Relaxed surfaces of TlHfSe2 (R-3m)

Miller indices refer to the conventional cell with roughly a = 3.7 Å, c = 25.2 Å. A slab's termination, or an adsorbate's site, needn't be the most stable one. Unless it was free, the lattice is the bulk crystal's, which may come from another functional.

A (0001) slab (2 Hf, 4 Se and 2 Tl atoms), relaxed in r2SCAN+rVV10 with the first 3 atoms held:
8
Lattice="3.6844 0 0 -1.8422 3.1907 0 0 0 29.8798" pbc="T T F"
Tl 0 0 13.534
Se 0 2.127 16.345
Hf 1.842 1.064 17.957
Se 0 0 7.552
Hf 0 2.127 9.118
Se 1.842 1.064 10.754
Se 0 0 19.58
Tl 0 2.127 22.301

A (1 0 -1 22) slab (10 Hf, 20 Se and 10 Tl atoms), relaxed in r2SCAN+rVV10 with the first 16 atoms held:
40
Lattice="3.6844 0 0 0 25.0149 0 0 0 27.4172" pbc="T T F"
Se 0 4.974 12.019
Hf 0 9.523 12.016
Se 0 14.072 12.013
Tl 1.842 22.03 12.016
Tl 0 0 13.144
Se 1.842 7.958 13.148
Hf 1.842 12.507 13.144
Se 1.842 17.057 13.141
Tl 1.842 2.985 14.273
Se 0 10.943 14.276
Hf 0 15.492 14.273
Se 0 20.041 14.27
Tl 0 5.969 15.401
Se 1.842 13.927 15.404
Hf 1.842 18.477 15.401
Se 1.842 23.026 15.398
Se 0 1.775 7.723
Se 1.842 5.047 8.607
Hf 1.842 0.46 9.104
Tl 0 14.466 9.076
Se 0 23.709 9.664
Hf 0 3.584 9.755
Se 0 8.091 9.764
Tl 1.842 17.053 10.051
Hf 1.842 6.548 10.856
Se 1.842 11.084 10.907
Tl 0 19.541 10.855
Se 1.842 2.033 11.079
Se 0 0.952 16.338
Se 0 16.916 16.51
Tl 1.842 8.458 16.562
Hf 0 21.452 16.561
Tl 0 10.946 17.366
Se 1.842 19.909 17.653
Hf 1.842 24.415 17.662
Se 1.842 4.29 17.753
Hf 0 2.525 18.313
Tl 1.842 13.533 18.341
Se 0 22.952 18.81
Se 1.842 1.21 19.694
